Relaxed structures from a DFT study of these cases:
- the reaction Zn* + Hdmae(g) → Zn(dmae)* + H* (on O) (dmae = 2-dimethylaminoethoxide) at a top Zn atom (originally bonded to 3 O) on bare wurtzite ZnO(10-10)
- a top Zn atom (originally bonded to 3 O) carrying 1 dmae (the surface has 1 H on its O atoms; dmae = 2-dimethylaminoethoxide) on bare wurtzite ZnO(10-10)

They can include metastable forms and reference structures, such as a clean host or a free molecule. Learned potentials proposed many of the starting structures, and made any amorphous part.

A slab (C4H11NO65Zn64), relaxed in r2SCAN+rVV10 with the first 64 atoms held:
145
Lattice="12.232 0 0 -5.4269 10.9622 0 0 0 30" pbc="T T F"
O 2.527 0.332 6
O 8.643 0.332 6
O 4.228 3.072 6
O 10.344 3.072 6
O -0.187 5.813 6
O 5.929 5.813 6
O 1.514 8.554 6
O 7.63 8.554 6
Zn 0.992 1.289 6.344
Zn 7.108 1.289 6.344
Zn 2.693 4.03 6.344
Zn 8.809 4.03 6.344
Zn -1.722 6.77 6.344
Zn 4.394 6.77 6.344
Zn -0.02 9.511 6.344
Zn 6.096 9.511 6.344
Zn 3.892 1.382 6.815
Zn 10.008 1.382 6.815
Zn -0.522 4.123 6.815
Zn 5.593 4.123 6.815
Zn 1.179 6.863 6.815
Zn 7.295 6.863 6.815
Zn -3.236 9.604 6.815
Zn 2.88 9.604 6.815
O 5.562 0.35 6.964
O 11.678 0.35 6.964
O 1.147 3.091 6.964
O 7.263 3.091 6.964
O 2.848 5.832 6.964
O 8.964 5.832 6.964
O -1.566 8.572 6.964
O 4.55 8.572 6.964
O 3.349 1.715 8.765
O 9.465 1.715 8.765
O -1.066 4.455 8.765
O 5.05 4.455 8.765
O 0.635 7.196 8.765
O 6.751 7.196 8.765
O -3.779 9.936 8.765
O 2.336 9.936 8.765
Zn 6.102 0.01 8.878
Zn 12.218 0.01 8.878
Zn 1.687 2.75 8.878
Zn 7.803 2.75 8.878
Zn 3.389 5.491 8.878
Zn 9.505 5.491 8.878
Zn -1.026 8.231 8.878
Zn 5.09 8.231 8.878
Zn 3.021 0.02 9.675
Zn 9.136 0.02 9.675
Zn 4.722 2.76 9.675
Zn 10.838 2.76 9.675
Zn 0.307 5.501 9.675
Zn 6.423 5.501 9.675
Zn 2.008 8.242 9.675
Zn 8.124 8.242 9.675
O 0.285 1.722 9.758
O 6.401 1.722 9.758
O 1.986 4.463 9.758
O 8.102 4.463 9.758
O -2.428 7.203 9.758
O 3.688 7.203 9.758
O -0.727 9.944 9.758
O 5.389 9.944 9.758
O 2.496 0.34 11.549
O 8.598 0.355 11.553
Zn 0.83 1.376 11.63
Zn 6.917 1.4 11.647
O 4.198 3.054 11.58
O 10.298 3.098 11.557
Zn 2.536 4.114 11.635
Zn 8.615 4.132 11.636
O -0.218 5.824 11.557
O 5.914 5.838 11.574
Zn -1.895 6.863 11.62
Zn 4.228 6.871 11.64
O 1.483 8.571 11.56
O 7.608 8.587 11.559
Zn -0.191 9.627 11.63
Zn 5.929 9.614 11.638
Zn 9.995 1.383 12.432
Zn -0.512 4.105 12.419
Zn 5.587 4.118 12.441
Zn 1.19 6.854 12.425
Zn 2.877 9.61 12.442
O 11.661 0.36 12.54
Zn 3.869 1.331 12.513
O 1.147 3.079 12.544
O 2.85 5.818 12.549
O 8.956 5.835 12.544
Zn 7.301 6.905 12.478
O -1.569 8.555 12.512
Zn -3.233 9.614 12.506
O 5.568 0.34 12.562
O 7.258 3.09 12.572
O 4.544 8.573 12.551
O -1.072 4.463 14.335
O 0.609 7.198 14.336
O 3.346 1.634 14.404
O 9.454 1.712 14.352
O 5.056 4.451 14.364
Zn 9.455 5.426 14.418
O 6.781 7.213 14.384
Zn -1.021 8.336 14.392
O -3.728 9.965 14.353
O 2.338 9.957 14.356
Zn 0.033 0.018 14.45
Zn 6.058 0.02 14.519
Zn 1.717 2.712 14.463
Zn 7.777 2.741 14.525
Zn 3.386 5.487 14.5
Zn 5.079 8.223 14.488
Zn -1.227 2.653 14.939
Zn 0.501 5.383 14.916
Zn 2.156 8.149 14.946
Zn 4.86 2.634 14.958
Zn 6.592 5.41 14.98
Zn 3.917 10.857 14.952
O -2.404 7.179 15.221
O 0.307 1.715 15.314
O 2.017 4.416 15.306
O 8.128 4.442 15.345
O 3.694 7.192 15.305
Zn 8.023 8.347 15.346
O -0.699 9.915 15.338
O 5.469 9.919 15.304
O 6.412 1.707 15.356
Zn -2.353 10.865 15.455
H -2.368 7.248 16.189
H 1.873 2.278 17.051
O -3.606 8.56 17.102
H 0.632 0.191 17.152
H 3.648 2.242 17.23
N 2.691 0.373 17.441
C 2.702 1.838 17.603
H 4.733 0.238 17.904
C -4.064 10.833 17.9
C -4.13 9.326 18.133
H -1.592 9.687 18.072
C -1.634 10.761 18.238
H 7.041 9.104 18.334
H 2.616 2.104 18.663
H 1.112 0.371 18.848
H -3.588 9.086 19.061
H 3.644 0.015 19.303

A slab (C4H11NO65Zn64), relaxed in r2SCAN+rVV10 with the first 64 atoms held:
145
Lattice="12.232 0 0 -5.4269 10.9622 0 0 0 30" pbc="T T F"
O 2.527 0.332 6
O 8.643 0.332 6
O 4.228 3.072 6
O 10.344 3.072 6
O -0.187 5.813 6
O 5.929 5.813 6
O 1.514 8.554 6
O 7.63 8.554 6
Zn 0.992 1.289 6.344
Zn 7.108 1.289 6.344
Zn 2.693 4.03 6.344
Zn 8.809 4.03 6.344
Zn -1.722 6.77 6.344
Zn 4.394 6.77 6.344
Zn -0.02 9.511 6.344
Zn 6.096 9.511 6.344
Zn 3.892 1.382 6.815
Zn 10.008 1.382 6.815
Zn -0.522 4.123 6.815
Zn 5.593 4.123 6.815
Zn 1.179 6.863 6.815
Zn 7.295 6.863 6.815
Zn -3.236 9.604 6.815
Zn 2.88 9.604 6.815
O 5.562 0.35 6.964
O 11.678 0.35 6.964
O 1.147 3.091 6.964
O 7.263 3.091 6.964
O 2.848 5.832 6.964
O 8.964 5.832 6.964
O -1.566 8.572 6.964
O 4.55 8.572 6.964
O 3.349 1.715 8.765
O 9.465 1.715 8.765
O -1.066 4.455 8.765
O 5.05 4.455 8.765
O 0.635 7.196 8.765
O 6.751 7.196 8.765
O -3.779 9.936 8.765
O 2.336 9.936 8.765
Zn 6.102 0.01 8.878
Zn 12.218 0.01 8.878
Zn 1.687 2.75 8.878
Zn 7.803 2.75 8.878
Zn 3.389 5.491 8.878
Zn 9.505 5.491 8.878
Zn -1.026 8.231 8.878
Zn 5.09 8.231 8.878
Zn 3.021 0.02 9.675
Zn 9.136 0.02 9.675
Zn 4.722 2.76 9.675
Zn 10.838 2.76 9.675
Zn 0.307 5.501 9.675
Zn 6.423 5.501 9.675
Zn 2.008 8.242 9.675
Zn 8.124 8.242 9.675
O 0.285 1.722 9.758
O 6.401 1.722 9.758
O 1.986 4.463 9.758
O 8.102 4.463 9.758
O -2.428 7.203 9.758
O 3.688 7.203 9.758
O -0.727 9.944 9.758
O 5.389 9.944 9.758
O 7.6 8.562 11.549
O 2.498 0.314 11.579
O 8.597 0.358 11.556
Zn 0.835 1.374 11.635
Zn 6.913 1.391 11.636
O 4.212 3.097 11.574
O 10.312 3.084 11.557
Zn 2.526 4.131 11.64
Zn 8.635 4.122 11.62
O -0.218 5.83 11.559
O 5.907 5.846 11.559
Zn -1.893 6.886 11.63
Zn 4.227 6.873 11.639
O 1.47 8.577 11.553
Zn -0.211 9.622 11.647
Zn 5.934 9.598 11.63
Zn 3.886 1.378 12.441
Zn 10.019 1.365 12.419
Zn -0.511 4.113 12.425
Zn 1.175 6.87 12.441
Zn 2.867 9.605 12.431
O 11.677 0.339 12.544
O 1.149 3.077 12.549
O 7.254 3.094 12.544
Zn 5.599 4.164 12.479
O 8.961 5.815 12.511
Zn 7.298 6.874 12.505
O 4.533 8.582 12.539
Zn -3.258 9.552 12.512
O 5.557 0.35 12.573
O 2.843 5.832 12.552
O -1.56 8.561 12.561
O 9.458 1.722 14.335
O -1.092 4.458 14.335
O 3.355 1.711 14.365
Zn 7.754 2.685 14.418
O 5.081 4.472 14.385
Zn -2.722 5.596 14.391
O 0.637 7.217 14.356
O 6.802 7.224 14.352
O -3.782 9.857 14.403
O 2.326 9.933 14.352
Zn 1.685 2.747 14.5
Zn 3.379 5.481 14.49
Zn -1.071 8.241 14.518
Zn 5.136 8.239 14.45
Zn -5.412 10.934 14.462
Zn 0.648 10.961 14.526
Zn -1.2 2.642 14.915
Zn 0.455 5.41 14.946
Zn 3.877 10.875 14.939
Zn 4.892 2.668 14.98
Zn 2.216 8.116 14.952
Zn -2.268 10.856 14.958
O 8.129 4.437 15.219
O 0.315 1.676 15.305
O 6.427 1.701 15.346
O 1.993 4.451 15.306
Zn 6.325 5.605 15.345
O -2.402 7.176 15.336
O 3.767 7.178 15.304
O 5.411 9.936 15.313
O -0.717 9.928 15.356
Zn 8.176 8.126 15.453
H 8.165 4.51 16.188
O 6.943 5.82 17.097
H 6.939 10.492 17.054
H 5.734 8.396 17.165
H -3.517 10.49 17.21
N 7.793 8.604 17.438
C -4.45 10.069 17.597
C 6.474 8.084 17.907
H -2.394 8.502 17.892
C 6.427 6.577 18.139
H -3.265 6.974 18.064
C -3.325 8.047 18.23
H 5.372 6.343 18.356
H -4.527 10.335 18.658
H 6.225 8.581 18.858
H 6.987 6.341 19.057
H -3.473 8.26 19.296

A slab (C4H11NO65Zn64), relaxed in r2SCAN+rVV10 with the first 64 atoms held:
145
Lattice="12.232 0 0 -5.4269 10.9622 0 0 0 30" pbc="T T F"
O 2.527 0.332 6
O 8.643 0.332 6
O 4.228 3.072 6
O 10.344 3.072 6
O -0.187 5.813 6
O 5.929 5.813 6
O 1.514 8.554 6
O 7.63 8.554 6
Zn 0.992 1.289 6.344
Zn 7.108 1.289 6.344
Zn 2.693 4.03 6.344
Zn 8.809 4.03 6.344
Zn -1.722 6.77 6.344
Zn 4.394 6.77 6.344
Zn -0.02 9.511 6.344
Zn 6.096 9.511 6.344
Zn 3.892 1.382 6.815
Zn 10.008 1.382 6.815
Zn -0.522 4.123 6.815
Zn 5.593 4.123 6.815
Zn 1.179 6.863 6.815
Zn 7.295 6.863 6.815
Zn -3.236 9.604 6.815
Zn 2.88 9.604 6.815
O 5.562 0.35 6.964
O 11.678 0.35 6.964
O 1.147 3.091 6.964
O 7.263 3.091 6.964
O 2.848 5.832 6.964
O 8.964 5.832 6.964
O -1.566 8.572 6.964
O 4.55 8.572 6.964
O 3.349 1.715 8.765
O 9.465 1.715 8.765
O -1.066 4.455 8.765
O 5.05 4.455 8.765
O 0.635 7.196 8.765
O 6.751 7.196 8.765
O -3.779 9.936 8.765
O 2.336 9.936 8.765
Zn 6.102 0.01 8.878
Zn 12.218 0.01 8.878
Zn 1.687 2.75 8.878
Zn 7.803 2.75 8.878
Zn 3.389 5.491 8.878
Zn 9.505 5.491 8.878
Zn -1.026 8.231 8.878
Zn 5.09 8.231 8.878
Zn 3.021 0.02 9.675
Zn 9.136 0.02 9.675
Zn 4.722 2.76 9.675
Zn 10.838 2.76 9.675
Zn 0.307 5.501 9.675
Zn 6.423 5.501 9.675
Zn 2.008 8.242 9.675
Zn 8.124 8.242 9.675
O 0.285 1.722 9.758
O 6.401 1.722 9.758
O 1.986 4.463 9.758
O 8.102 4.463 9.758
O -2.428 7.203 9.758
O 3.688 7.203 9.758
O -0.727 9.944 9.758
O 5.389 9.944 9.758
O 2.491 0.331 11.553
O 8.601 0.352 11.558
Zn 0.839 1.375 11.622
Zn 6.917 1.396 11.643
O 4.183 3.067 11.572
O 10.3 3.099 11.557
Zn 2.522 4.131 11.638
Zn 8.614 4.143 11.64
O -0.214 5.825 11.56
O 5.914 5.844 11.579
Zn -1.9 6.869 11.636
Zn 4.227 6.871 11.645
O 1.492 8.569 11.553
O 7.6 8.575 11.551
Zn -0.184 9.621 11.632
Zn 5.93 9.602 11.63
Zn 9.996 1.387 12.418
Zn -0.533 4.124 12.432
Zn 5.577 4.123 12.435
Zn 1.177 6.868 12.441
Zn 2.878 9.601 12.437
O 11.663 0.365 12.533
Zn 3.873 1.336 12.487
O 8.959 5.826 12.545
Zn 7.312 6.903 12.505
O -1.538 8.556 12.516
Zn -3.207 9.575 12.484
O 5.562 0.345 12.552
O 1.127 3.078 12.555
O 7.249 3.09 12.553
O 2.845 5.825 12.567
O 4.549 8.574 12.565
O 9.472 1.717 14.349
O 0.619 7.238 14.342
O -3.76 9.883 14.316
O 2.296 9.942 14.341
O 3.338 1.681 14.374
Zn 1.763 2.8 14.428
O 5.05 4.446 14.366
O -1.06 4.451 14.362
O 6.791 7.218 14.414
Zn 6.816 10.849 14.376
Zn 6.022 0.005 14.51
Zn 7.781 2.757 14.49
Zn 3.39 5.498 14.52
Zn 9.484 5.545 14.483
Zn 5.111 8.226 14.502
Zn -1.086 8.303 14.473
Zn 6.613 5.398 14.938
Zn 3.835 10.87 14.932
Zn 4.885 2.622 14.959
Zn -1.283 2.692 14.977
Zn 0.462 5.451 14.955
Zn 2.182 8.137 14.958
O 0.305 1.696 15.295
O 6.441 1.694 15.322
O 8.153 4.438 15.316
O 1.981 4.461 15.324
O -2.385 7.2 15.292
O 3.724 7.198 15.342
O -0.762 9.957 15.344
O 5.397 9.965 15.294
Zn -3.991 8.24 15.36
Zn -2.382 10.91 15.389
H 0.779 1.264 16.121
O 1.772 0.396 16.768
H 7.623 6.266 17.375
H 5.867 7.864 17.415
N 7.906 8.363 17.429
H 6.187 9.59 17.422
H -2.939 6.786 17.587
H -2.386 9.115 17.654
C 6.516 8.638 17.83
C 8.264 6.997 17.871
C -3.692 10.788 18.041
C -3.373 9.299 18.095
H 0.754 0.01 18.501
H 2.477 0.298 18.706
H 6.425 8.628 18.924
H 8.132 6.905 18.956
H -3.32 9.021 19.159

A slab (C4H11NO65Zn64), relaxed in r2SCAN+rVV10 with the first 64 atoms held:
145
Lattice="12.232 0 0 -5.4269 10.9622 0 0 0 30" pbc="T T F"
O 2.527 0.332 6
O 8.643 0.332 6
O 4.228 3.072 6
O 10.344 3.072 6
O -0.187 5.813 6
O 5.929 5.813 6
O 1.514 8.554 6
O 7.63 8.554 6
Zn 0.992 1.289 6.344
Zn 7.108 1.289 6.344
Zn 2.693 4.03 6.344
Zn 8.809 4.03 6.344
Zn -1.722 6.77 6.344
Zn 4.394 6.77 6.344
Zn -0.02 9.511 6.344
Zn 6.096 9.511 6.344
Zn 3.892 1.382 6.815
Zn 10.008 1.382 6.815
Zn -0.522 4.123 6.815
Zn 5.593 4.123 6.815
Zn 1.179 6.863 6.815
Zn 7.295 6.863 6.815
Zn -3.236 9.604 6.815
Zn 2.88 9.604 6.815
O 5.562 0.35 6.964
O 11.678 0.35 6.964
O 1.147 3.091 6.964
O 7.263 3.091 6.964
O 2.848 5.832 6.964
O 8.964 5.832 6.964
O -1.566 8.572 6.964
O 4.55 8.572 6.964
O 3.349 1.715 8.765
O 9.465 1.715 8.765
O -1.066 4.455 8.765
O 5.05 4.455 8.765
O 0.635 7.196 8.765
O 6.751 7.196 8.765
O -3.779 9.936 8.765
O 2.336 9.936 8.765
Zn 6.102 0.01 8.878
Zn 12.218 0.01 8.878
Zn 1.687 2.75 8.878
Zn 7.803 2.75 8.878
Zn 3.389 5.491 8.878
Zn 9.505 5.491 8.878
Zn -1.026 8.231 8.878
Zn 5.09 8.231 8.878
Zn 3.021 0.02 9.675
Zn 9.136 0.02 9.675
Zn 4.722 2.76 9.675
Zn 10.838 2.76 9.675
Zn 0.307 5.501 9.675
Zn 6.423 5.501 9.675
Zn 2.008 8.242 9.675
Zn 8.124 8.242 9.675
O 0.285 1.722 9.758
O 6.401 1.722 9.758
O 1.986 4.463 9.758
O 8.102 4.463 9.758
O -2.428 7.203 9.758
O 3.688 7.203 9.758
O -0.727 9.944 9.758
O 5.389 9.944 9.758
O 2.482 0.326 11.572
O 8.599 0.358 11.557
Zn 0.821 1.391 11.638
Zn 6.913 1.402 11.64
O 4.214 3.104 11.579
O 10.317 3.084 11.56
Zn 2.526 4.131 11.645
Zn 8.631 4.129 11.636
O -0.209 5.829 11.552
O 5.899 5.835 11.551
Zn -1.885 6.881 11.632
Zn 4.229 6.861 11.63
O 1.472 8.573 11.558
O 7.595 8.552 11.553
Zn -0.211 9.617 11.643
Zn 5.942 9.597 11.622
Zn 3.876 1.382 12.434
Zn 9.998 1.383 12.432
Zn -0.524 4.127 12.439
Zn 1.178 6.86 12.437
Zn 2.867 9.608 12.418
O 7.258 3.085 12.544
Zn 5.611 4.163 12.505
O 8.993 5.816 12.515
Zn 7.324 6.834 12.484
O 4.534 8.587 12.533
Zn -3.256 9.557 12.487
O 5.548 0.35 12.554
O 11.658 0.338 12.554
O 1.144 3.085 12.566
O 2.848 5.833 12.566
O -1.567 8.567 12.553
O -1.081 4.498 14.34
O 6.771 7.142 14.317
O 0.595 7.201 14.341
O 2.343 9.938 14.349
Zn 0.061 0.059 14.428
O 3.348 1.705 14.365
O 9.47 1.709 14.361
O 5.092 4.479 14.415
Zn 5.116 8.109 14.376
O -3.79 9.902 14.374
Zn 6.079 0.017 14.49
Zn 1.688 2.758 14.52
Zn 7.782 2.802 14.483
Zn 3.412 5.486 14.503
Zn 9.448 5.562 14.471
Zn -1.106 8.226 14.511
Zn 4.909 2.659 14.937
Zn 2.134 8.13 14.932
Zn -1.241 2.711 14.952
Zn 0.483 5.396 14.957
Zn -2.243 10.843 14.959
Zn 3.823 10.911 14.976
O 0.279 1.722 15.322
O 6.449 1.698 15.316
O 2.025 4.457 15.341
O 8.15 4.457 15.29
O -2.463 7.216 15.347
O 3.697 7.225 15.295
O -0.687 9.915 15.322
O 5.41 9.916 15.294
Zn 6.545 5.497 15.359
Zn 8.149 8.169 15.387
H 5.889 9.48 16.12
O 6.873 8.622 16.764
H 5.962 3.52 17.378
H 4.184 5.096 17.413
N 6.216 5.622 17.43
H 4.48 6.825 17.41
H 7.622 4.065 17.599
H 8.147 6.393 17.661
C 4.821 5.881 17.825
C 6.589 4.261 17.877
C 6.825 8.055 18.038
C 7.157 6.569 18.097
H 5.838 8.232 18.485
H 7.556 8.533 18.71
H 4.727 5.876 18.919
H 6.454 4.171 18.962
H 7.207 6.294 19.162
